Relaxed structures from a DFT study of a free-standing 0.77 nm thick (100) film of Ir (Fm-3m); 4 atomic layers, with 6.7 N atoms/nm² adsorbed in an ordered layer on the top face

They can include metastable forms, forms that only their symmetry keeps from distorting, and reference structures, such as a clean host or a free molecule. Many lattices were held, and may come from another functional.

A film (8 Ir and 1 N atoms), relaxed in PBEsol:
9
Lattice="2.724 2.724 0 -2.724 2.724 0 0 0 20.8" pbc="T T F"
Ir -1.351 1.373 7.601
Ir -1.351 4.096 7.601
Ir 0.01 0.011 9.392
Ir 0.011 2.735 9.414
Ir -1.351 1.372 11.338
Ir -1.351 4.096 11.338
Ir 0.014 2.731 13.134
Ir -2.711 2.732 13.379
N -2.682 2.706 15.069

A film (8 Ir and 1 N atoms), relaxed in PBEsol:
9
Lattice="2.724 2.724 0 -2.724 2.724 0 0 0 20.8" pbc="T T F"
Ir 1.353 1.369 7.604
Ir 1.353 4.093 7.601
Ir -0.009 2.731 9.422
Ir 2.715 2.731 9.422
Ir 1.353 1.369 11.289
Ir 1.353 4.093 11.303
Ir -0.009 2.731 13.289
Ir 2.715 2.731 13.289
N 1.353 1.369 14.081

A film (8 Ir and 1 N atoms), relaxed in r2SCAN:
9
Lattice="2.724 2.724 0 -2.724 2.724 0 0 0 20.8" pbc="T T F"
Ir 1.353 1.369 7.575
Ir 1.353 4.093 7.569
Ir -0.009 2.731 9.406
Ir 2.715 2.731 9.406
Ir 1.353 1.369 11.293
Ir 1.353 4.093 11.305
Ir -0.009 2.731 13.313
Ir 2.715 2.731 13.313
N 1.353 1.369 14.119

A film (8 Ir and 1 N atoms), relaxed in PBEsol:
9
Lattice="2.724 2.724 0 -2.724 2.724 0 0 0 20.8" pbc="T T F"
Ir -1.284 1.343 7.627
Ir -1.307 4.067 7.627
Ir -2.658 2.7 9.439
Ir 0.066 2.71 9.439
Ir -1.313 1.343 11.352
Ir -1.278 4.067 11.352
Ir 0.066 2.757 13.279
Ir 0.066 5.377 13.279
N 0.066 1.343 14.479

A film (8 Ir and 1 N atoms), relaxed in r2SCAN:
9
Lattice="2.724 2.724 0 -2.724 2.724 0 0 0 20.8" pbc="T T F"
Ir -1.288 1.343 7.598
Ir -1.303 4.067 7.598
Ir -2.658 2.702 9.426
Ir 0.066 2.708 9.426
Ir -1.319 1.343 11.354
Ir -1.272 4.067 11.354
Ir -2.658 2.66 13.305
Ir 0.066 2.751 13.305
N 0.066 1.343 14.51
